Relaxed structures: amorphous Si50Al30Ca10Mg10 oxynitride with 30% N

A learned potential made each cell by melting and quenching, and DFT then relaxed it at 0 K.

A cell of the glass, with its volume free (Al12Ca4Mg4N18O41Si21), relaxed in r2SCAN+rVV10:
100
Lattice="10.7266 0 0 0 10.7266 0 0 0 10.7266" pbc="T T T"
O 5.492 6.007 0.196
O 9.837 9.166 0.172
O 7.788 4.63 0.298
Mg 5.596 8.137 0.26
O 4.778 9.899 0.622
Ca 9.056 7.079 0.822
Si 6.384 4.939 1.111
O 7.244 8.328 1.123
N 0.327 0.416 1.266
Al 5.622 0.724 1.333
Al 1.553 6.523 1.413
Si 0.106 3.703 1.466
O 5.429 3.742 1.48
O 7.309 0.28 1.656
N 10.646 5.418 1.727
Al 10.72 9.388 1.731
N 1.427 8.283 1.903
N 1.632 3.099 2.044
O 9.707 2.935 2.346
Si 7.485 9.458 2.264
O 2.681 5.643 2.406
O 7 5.726 2.391
Mg 9.132 1.004 2.484
Al 1.372 1.28 2.51
O 4.927 1.382 2.76
N 9.126 9.448 2.772
Al 4.923 3.101 3.026
Si 2.229 4.294 3.182
Si 10.305 5.561 3.397
O 6.331 9.291 3.406
Al 2.027 8.935 3.499
O 2.364 0.055 3.578
O 10.044 7.116 3.645
O 0.217 1.351 3.917
O 6.492 3.636 3.884
O 3.545 3.669 3.891
Si 7.269 5.159 3.922
O 8.901 4.803 3.953
O 8.455 1.881 4.249
N 0.8 4.689 4.233
Si 9.71 8.647 4.178
Al 10.046 2.878 4.258
O 0.468 9.361 4.326
Ca 4.647 10.533 4.388
O 3.324 8.391 4.593
Mg 6.711 8.009 4.815
O 6.649 6.154 4.935
Si 7.245 2.585 5.001
Al 1.123 0.357 5.117
O 6.001 1.568 5.347
N 8.608 8.545 5.339
O 1.935 1.798 5.921
Al 0.826 5.447 6.028
O 1.527 7.033 5.953
Si 3.044 7.562 6.03
N 10.33 3.086 6.105
N 7.67 3.674 6.199
O 3.931 6.138 6.187
O 6.383 9.067 6.527
O 4.13 0.543 6.679
Si 5.095 1.819 6.748
Si 1.117 2.821 6.832
N 4.709 3.463 6.834
Si 8.063 8.994 6.812
N 1.091 10.243 6.753
Si 9.193 4.042 6.883
N 9.881 5.637 6.886
Si 3.635 4.743 7.002
N 1.976 4.336 7.061
N 3.477 8.607 7.313
Al 2.788 10.348 7.441
Al 6.434 3.676 7.54
N 8.913 10.215 7.588
O 8.064 7.645 7.78
Al 5.227 8.798 7.825
Si 10.557 9.796 7.765
O 6.308 1.874 7.889
Si 9.488 6.893 7.95
O 10.626 8.072 8.12
O 0.711 2.446 8.435
N 8.928 3.603 8.588
Mg 7.635 0.616 8.725
N 6.651 5.056 8.679
O 3.968 5.257 8.654
O 5.811 10.099 8.934
O 5.358 7.539 9.078
Si 5.341 5.926 9.238
O 0.526 10.29 9.217
O 3.216 10.588 9.197
Si 10.045 2.55 9.372
Si 8.146 4.839 9.444
O 9.155 6.159 9.451
Ca 1.856 8.33 9.514
Ca 2 4.353 9.6
Si 4.652 0.032 9.901
N 9.243 1.203 9.942
O 1.799 6.357 10.42
Si 10.306 0.007 10.489
O 5.186 1.436 10.5
O 0.009 3.475 10.576

A cell of the glass, with its volume free (Al13Ca4Mg4N17O42Si20), relaxed in r2SCAN+rVV10:
100
Lattice="10.6685 0 0 0 10.6685 0 0 0 10.6685" pbc="T T T"
O 9.029 2.717 0.002
O 3.475 8.699 0.111
Al 3.602 10.495 0.067
O 4.287 5.665 0.241
Si 5.925 6.074 0.193
O 9.054 6.273 0.219
N 6.616 7.567 0.311
Ca 0.069 4.806 0.384
O 0.778 2.511 0.509
O 5.314 0.038 0.553
Ca 4.805 3.438 0.647
Si 2.278 1.984 0.85
Si 8.142 7.339 1.042
O 0.929 8.659 1.028
O 8.774 8.906 0.995
Si 0.636 10.329 1.145
N 2.183 0.343 1.169
O 6.505 5 1.322
Mg 7.962 2.329 1.542
O 2.827 3.247 1.7
O 7.5 0.355 2.046
Si 5.866 0.667 1.989
N 5.923 2.354 2.155
N 10.395 0.066 2.459
O 0.857 5.132 2.522
Al 8.772 9.955 2.605
N 8.075 6.661 2.667
Si 7.374 5.053 2.754
N 8.521 3.795 3.019
O 4.917 0.022 3.095
Al 2.138 3.891 3.189
Ca 0.628 7.318 3.451
Al 10.29 4.325 3.646
Al 10.653 1.28 3.764
Al 5.249 2.969 3.777
O 4.077 8.003 3.795
O 6.819 8.78 3.774
N 0.758 2.898 3.891
O 6.135 4.753 3.894
Al 5.165 9.273 4.018
Si 7.929 7.655 4.086
O 9.215 8.754 4.051
O 3.597 3.431 4.157
O 8.976 1.179 4.382
Al 7.942 2.57 4.461
O 1.712 8.693 4.864
N 6.264 1.995 4.954
N 10.254 5.615 4.993
O 2.229 6.082 5.017
Al 3.153 7.541 5.145
O 0.618 0.452 5.197
N 7.7 6.579 5.386
Al 6.126 5.604 5.513
Ca 2.298 2.211 5.619
O 8.392 3.747 5.727
O 5.241 10.022 5.691
Mg 9.351 10.331 5.672
Si 1.467 9.913 5.875
Si 6.124 0.728 6.008
Si 8.916 5.503 5.972
O 4.883 6.714 5.997
Al 0.992 5.706 6.189
O 2.776 0.004 6.429
O 7.675 0.22 6.612
O 1.283 4.153 6.949
N 6.193 4.428 6.935
O 3.26 8.24 6.891
O 0.214 9.463 6.907
Si 7.789 3.822 7.311
Al 4.188 9.905 7.341
O 0.575 6.885 7.43
Si 4.456 7.289 7.468
N 5.576 0.971 7.639
N 8.803 5.155 7.646
O 2.778 2.36 7.827
O 7.863 2.395 8.09
Si 0.203 8.295 8.118
Si 7.241 0.843 8.168
O 5.33 8.458 8.177
Si 1.588 3.335 8.285
Si 5.361 4.695 8.341
N 4.018 5.869 8.333
Al 4.165 1.708 8.696
O 0.263 2.501 8.765
N 9.409 8.389 8.946
Mg 8.43 6.555 9.013
O 3.762 10.582 8.959
O 4.953 3.334 9.079
O 1.452 8.747 9.083
O 6.426 5.444 9.412
N 7.637 10.526 9.444
O 2.122 4.31 9.545
Si 3.084 5.641 9.743
Mg 5.992 9.255 9.946
Si 9.042 9.72 9.93
Si 10.288 1.869 10.167
N 10.323 0.15 10.371
O 3.471 1.86 10.402
O 1.923 6.574 10.4
Si 1.982 8.216 10.508

A cell of the glass, with its volume free (Al12Ca4Mg4N18O41Si21), relaxed in r2SCAN+rVV10:
100
Lattice="10.7612 0 0 0 10.7612 0 0 0 10.7612" pbc="T T T"
Si 4.689 0.757 0.052
O 3.341 4.195 0.142
O 5.478 2.22 0.19
Si 1.778 0.169 0.337
O 8.951 8.154 0.407
Ca 7.765 5.954 0.532
N 1.92 9.245 0.613
O 5.172 6.076 0.699
Ca 0.128 6.996 0.705
O 7.381 10.702 0.707
N 9.535 0.908 0.889
Si 10.756 2.057 1.252
O 7.155 3.837 1.329
O 4.846 0.244 1.64
O 6.694 7.868 1.625
N 1.279 1.059 1.737
N 10.141 3.445 1.945
Si 8.311 0.429 2.025
Si 5.29 7.133 1.992
N 4.149 8.366 2.08
Si 2.47 8.672 2.075
Al 8.415 8.265 2.154
Al 8.434 3.387 2.502
N 8.976 6.583 2.54
O 1.49 7.492 2.645
Ca 5.316 2.408 2.659
O 7.682 1.766 2.78
Si 4.41 9.916 2.801
N 8.513 9.928 3.098
O 2.746 10.024 3.072
O 5.398 6.42 3.436
Al 1.941 1.12 3.482
Al 10.672 3.888 3.649
O 3.546 1.694 3.933
Si 9.087 5.891 4.038
N 8.769 4.192 4.141
O 0.227 5.656 4.122
O 2.891 5.859 4.137
O 5.273 10.031 4.089
N 0.902 2.552 4.202
O 4.817 4.075 4.165
Si 1.529 6.71 4.151
Si 4.486 5.63 4.559
Si 8.776 10.311 4.794
O 1.102 0.189 4.897
O 5.843 1.854 5.146
Al 4.248 2.742 5.194
Mg 7.704 2.695 5.249
O 1.49 7.891 5.209
Si 0.154 1.556 5.295
O 8.614 6.727 5.329
O 9.806 9.191 5.267
N 9.259 1.145 5.383
Al 5.791 0.123 5.503
Al 0.699 9.364 5.626
O 7.387 10.148 5.67
N 4.709 5.95 6.198
N 3.304 3.497 6.6
O 0.51 2.189 6.808
Si 8.86 6.643 6.96
O 5.141 10.561 7.072
O 7.456 2.932 7.166
O 10.288 5.947 7.171
Si 2.072 2.573 7.287
Si 3.61 5.147 7.291
O 0.782 9.873 7.302
Mg 7.508 9.398 7.452
O 2.63 1.07 7.593
Mg 8.966 1.606 7.592
N 7.566 5.751 7.645
O 2.181 5.852 7.557
Al 5.779 6.493 7.696
O 8.891 8.093 7.68
Si 7.845 4.163 8.14
Si 1.956 10.506 8.238
N 5.895 8.274 8.278
Si 4.804 9.572 8.311
Al 0.729 6.313 8.351
O 9.361 3.538 8.53
N 3.144 9.352 8.595
O 1.733 3.348 8.694
N 4.565 5.442 8.736
Mg 10.163 9.231 8.697
N 8.646 10.624 8.845
O 0.74 7.867 9.204
Al 0.077 3.796 9.363
O 0.987 0.051 9.588
O 6.99 4.282 9.612
O 5.313 10.457 9.75
O 0.18 5.429 9.829
Al 2.346 8.264 9.822
O 7.856 2.06 10.029
Si 8.489 0.598 10.322
Al 2.446 2.854 10.307
Si 3.973 5.59 10.318
Ca 6.984 8.85 10.277
N 3.105 1.164 10.539
O 2.875 6.777 10.528
O 0.641 2.673 10.606
Si 6.827 3.077 10.667

A cell of the glass, with its volume free (Al12Ca4Mg4N18O41Si21), relaxed in r2SCAN+rVV10:
100
Lattice="10.5986 0 0 0 10.5986 0 0 0 10.5986" pbc="T T T"
Ca 9.31 0.395 0.081
Si 0.422 3.016 0.066
N 8.192 6.349 0.234
O 2.027 9.161 0.276
O 0.265 6.757 0.419
Si 4.666 0.751 0.649
O 3.173 1.371 0.583
O 5.716 2.035 0.604
O 2.717 6.582 0.702
Si 7.098 7.533 0.734
Al 1.242 5.368 0.786
N 9.909 4.018 1.015
Si 5.311 5.266 0.967
O 5.582 6.884 1.083
O 10.153 9.436 1.342
N 0.666 1.931 1.353
Si 1.126 9.371 1.61
O 6.649 4.688 1.803
Si 2.201 1.428 1.914
O 8.62 1.744 1.882
O 4.153 4.651 1.914
O 4.853 10.464 2.023
Mg 6.912 2.578 2.07
O 7.436 8.059 2.224
Si 9.94 2.583 2.317
Si 2.483 6.937 2.312
Ca 9.579 7.375 2.256
N 1.981 10.482 2.545
O 1.243 7.977 2.595
N 1.788 5.376 2.682
O 3.74 7.867 2.791
Al 3.552 9.691 2.942
N 2.98 2.464 3.039
Si 3.059 4.208 3.065
Mg 5.7 7.606 3.115
Si 6.668 4.872 3.499
N 10.332 2.774 3.941
O 6.682 3.313 3.854
O 5.424 5.824 3.97
N 8.012 5.759 4.172
O 10.329 0.086 4.483
O 9.397 8.108 4.586
O 3.688 9.684 4.662
Si 3.145 2.471 4.81
N 3.102 4.199 4.801
Ca 0.558 4.787 4.772
O 6.643 8.333 4.752
Si 7.91 7.339 4.897
Si 0.174 1.598 5.087
O 1.819 1.645 5.346
Si 10.026 9.409 5.393
Ca 5.686 10.237 5.568
Mg 4.373 5.547 5.658
N 4.449 1.878 5.838
O 2.806 7.032 5.831
Al 2.733 8.784 5.795
Al 7.762 5.039 5.954
O 7.147 1.463 6.229
O 0.859 9.023 6.23
O 6.28 4.172 6.345
O 9.188 4.248 6.448
O 7.935 6.79 6.474
O 8.845 9.714 6.494
Si 5.948 2.568 6.551
N 10.215 1.521 6.745
O 0.318 6.144 6.788
Al 8.534 0.827 7.142
O 3.842 9.176 7.132
Al 1.994 6.407 7.265
O 5.211 6.553 7.304
Al 3.89 1.695 7.633
O 0.857 3.907 7.554
Si 10.154 4.881 7.564
Mg 8.055 8.299 7.684
O 6.227 9.035 7.798
Si 4.846 8.12 7.871
N 3.126 5.102 8.028
Si 0.668 1.468 8.113
Al 0.534 8.914 8.093
N 5.473 2.321 8.192
N 2.296 2.088 8.265
O 1.725 7.683 8.511
Si 2.144 3.799 8.591
O 0.664 10.52 8.643
O 9.659 8.218 8.713
O 7.939 0.354 8.758
Si 4.496 5.832 8.781
N 9.55 5.197 9.056
N 4.303 7.478 9.315
Al 6.53 10.041 9.282
O 10.4 2.165 9.399
Al 6.006 3.105 9.729
Al 9.667 6.868 9.797
N 5.209 4.804 9.938
O 4.996 10.523 9.896
Al 2.686 7.836 10.035
O 7.657 3.497 10.131
N 1.677 4.038 10.205
O 7.185 8.775 10.287
Si 8.674 4.695 10.465

A cell of the glass, with its volume free (Al13Ca4Mg4N17O40Si19), relaxed in r2SCAN+rVV10:
97
Lattice="10.6 0 0 0 10.6 0 0 0 10.6" pbc="T T T"
Mg 10.062 9.42 0.385
Si 0.167 1.271 0.523
N 0.227 2.947 0.487
Si 7.891 0.506 0.669
Si 1.812 3.502 1.013
O 8.067 9.566 1.039
Al 10.091 4.497 1.185
O 0.567 7.917 1.333
N 3.01 9.696 1.425
O 5.713 5.986 1.516
O 10.498 0.308 1.801
Al 6.885 4.554 1.779
N 2.59 2.241 1.858
O 7.68 1.41 2.031
Al 3.52 0.647 2.13
O 8.629 4.534 2.146
N 1.159 4.805 2.052
Al 2.193 8.332 2.214
O 5.279 0.682 2.313
N 3.159 6.783 2.718
O 5.423 8.335 2.687
Mg 6.852 9.459 2.66
N 5.931 3.432 2.832
Si 4.917 6.859 2.816
Si 6.311 1.828 2.898
Si 2.174 5.51 3.269
Mg 10.191 9.975 3.395
Si 2.306 2.631 3.474
O 1.518 9.203 3.686
O 0.714 2.727 3.828
O 8.411 9.276 3.844
N 3.024 4.132 4.009
N 3.058 1.063 4.119
Al 4.93 4.279 4.13
Ca 9.72 4.831 4.096
N 5.484 5.998 4.171
O 8.461 6.684 4.349
O 6.325 1.352 4.472
O 1.063 6.211 4.466
Si 1.954 10.427 4.674
Al 4.714 0.646 5.015
Si 8.52 8.182 5.037
N 0.402 0.407 5.137
Al 6.897 6.27 5.222
Al 10.572 2.206 5.301
O 5.512 9.722 5.305
O 8.977 2.992 5.412
N 10.12 8.394 5.744
O 5.092 3.787 5.818
Si 0.635 7.072 5.842
O 2.874 9.85 5.909
N 7.238 7.876 6.194
Mg 7.044 0.803 6.318
O 7.587 5.082 6.313
Si 10.134 10.054 6.283
O 8.643 10.508 6.299
O 0.754 3.263 6.415
Ca 2.897 3.604 6.498
O 4.816 1.373 6.609
Si 5.936 8.892 6.611
Si 8.203 3.653 6.711
O 10.394 5.99 6.725
O 1.942 7.565 6.673
Si 5.47 2.813 7.049
Si 2.998 8.717 7.068
N 4.561 8.077 7.306
N 7.094 2.582 7.374
Al 0.303 4.5 7.525
O 0.218 10.416 7.691
O 6.321 10.019 7.786
O 9.261 3.983 7.979
O 2.226 1.732 8.1
O 1.918 4.931 8.091
Ca 8.567 6.907 8.226
O 4.533 3.283 8.281
O 2.533 9.589 8.436
Si 1.459 0.37 8.522
Si 4.937 7.573 8.93
Al 3.407 2.422 9.312
O 6.487 7.061 9.263
Al 5.564 10.516 9.313
N 4.209 6.135 9.42
Ca 8.016 2.831 9.529
Si 2.701 5.376 9.487
O 10.087 8.052 9.577
O 4.093 0.841 9.806
O 4.71 8.988 9.797
O 1.759 6.578 10.071
N 1.217 0.307 10.162
O 6.747 0.849 10.18
N 2.831 3.89 10.324
Al 5.758 5.721 10.334
Al 3.064 9.969 10.291
O 9.216 1.005 10.408
O 9.91 5.714 10.542
Si 0.284 7.018 10.548
O 6.826 4.362 10.577

A cell of the glass, with its volume free (Al12Ca4Mg5N18O42Si21), relaxed in r2SCAN+rVV10:
102
Lattice="10.7255 0 0 0 10.7255 0 0 0 10.7255" pbc="T T T"
O 3.924 6.295 0.13
N 0.237 7.935 0.171
O 0.051 2.336 0.323
O 5.731 2.827 0.326
N 1.412 5.22 0.368
O 6.907 6.982 0.428
O 9.114 5.806 0.509
Al 5.241 7.367 0.553
N 1.214 10.601 0.793
Al 0.023 6.291 0.903
Si 7.234 3.118 1.003
O 9.379 10.052 0.952
Si 0.169 9.33 1.089
Si 2.82 5.69 1.177
Si 0.803 1.384 1.382
Si 7.787 6.107 1.471
O 6.717 9.97 1.532
N 7.057 4.592 1.871
N 7.924 1.899 2.048
N 2.214 2.046 2.046
O 3.531 4.445 1.98
Al 8.262 0.081 2.094
N 4.823 8.21 2.118
O 4.225 0.142 2.223
N 2.535 6.844 2.503
Si 5.369 9.733 2.523
O 9.903 3.807 2.576
O 10.439 1.272 2.742
O 0.022 6.262 2.694
O 0.406 8.856 2.723
Si 9.215 2.434 2.998
Si 2.819 3.377 2.963
N 7.926 6.815 3.008
Si 3.063 0.956 3.114
Si 1.085 7.424 3.245
Si 4.022 7.301 3.301
Al 6.626 5.495 3.488
Al 0.147 4.736 3.606
Mg 7.465 8.553 3.827
O 8.668 10.227 3.753
N 3.784 2.31 3.915
O 1.747 4.167 3.941
O 2.191 0.019 4.038
O 5.878 9.746 4.048
N 5.027 6.206 4.116
Mg 0.282 10.521 4.072
O 3.459 8.302 4.548
O 8.927 2.503 4.618
Mg 9.04 6.611 4.863
N 0.897 7.284 4.901
O 7.488 5.082 4.987
O 10.085 4.846 5.239
Si 4.318 2.311 5.513
Si 2.287 7.798 5.644
O 8.393 8.369 5.619
Al 8.626 10.163 5.578
N 5.896 2.884 5.655
Mg 4.722 9.635 5.665
Si 9.369 3.45 5.878
Al 4.871 6.554 5.926
O 10.198 0.199 6.006
Si 6.68 4.266 6.144
O 4.67 0.811 6.229
Ca 1.656 4.717 6.366
O 3.092 6.555 6.41
O 7.376 0.111 6.544
O 0.017 2.767 6.474
O 3.233 3.003 6.514
O 2.196 9.107 6.577
Al 6.344 1.444 6.703
O 5.265 8.074 6.75
O 5.705 5.338 6.864
N 8.081 3.576 7.022
Si 10.713 1.267 7.228
N 1.601 0.868 7.658
Ca 7.387 8.064 7.734
Si 1.692 9.924 7.928
Al 2.686 2.32 8.069
O 6.24 2.372 8.426
O 0.196 9.328 8.36
N 9.78 1.458 8.615
O 2.076 3.893 8.592
O 1.288 6.387 8.631
O 9.292 7.011 8.574
Ca 3.692 7.424 8.649
Si 7.537 3.471 8.698
O 7.276 5.035 9.028
O 2.73 9.365 9.001
Al 0.106 7.698 9.072
N 10.257 4.32 9.216
O 7.839 9.514 9.322
O 3.784 1.902 9.362
Si 1.12 4.903 9.427
Al 8.892 5.575 9.45
Mg 9.493 10.393 9.531
Si 5.329 1.917 9.793
Si 9.851 2.718 9.764
O 5.18 8.59 10.042
O 5.637 0.403 10.115
N 8.186 2.93 10.22
Al 6.528 9.674 10.37
Ca 3.389 10.499 10.692
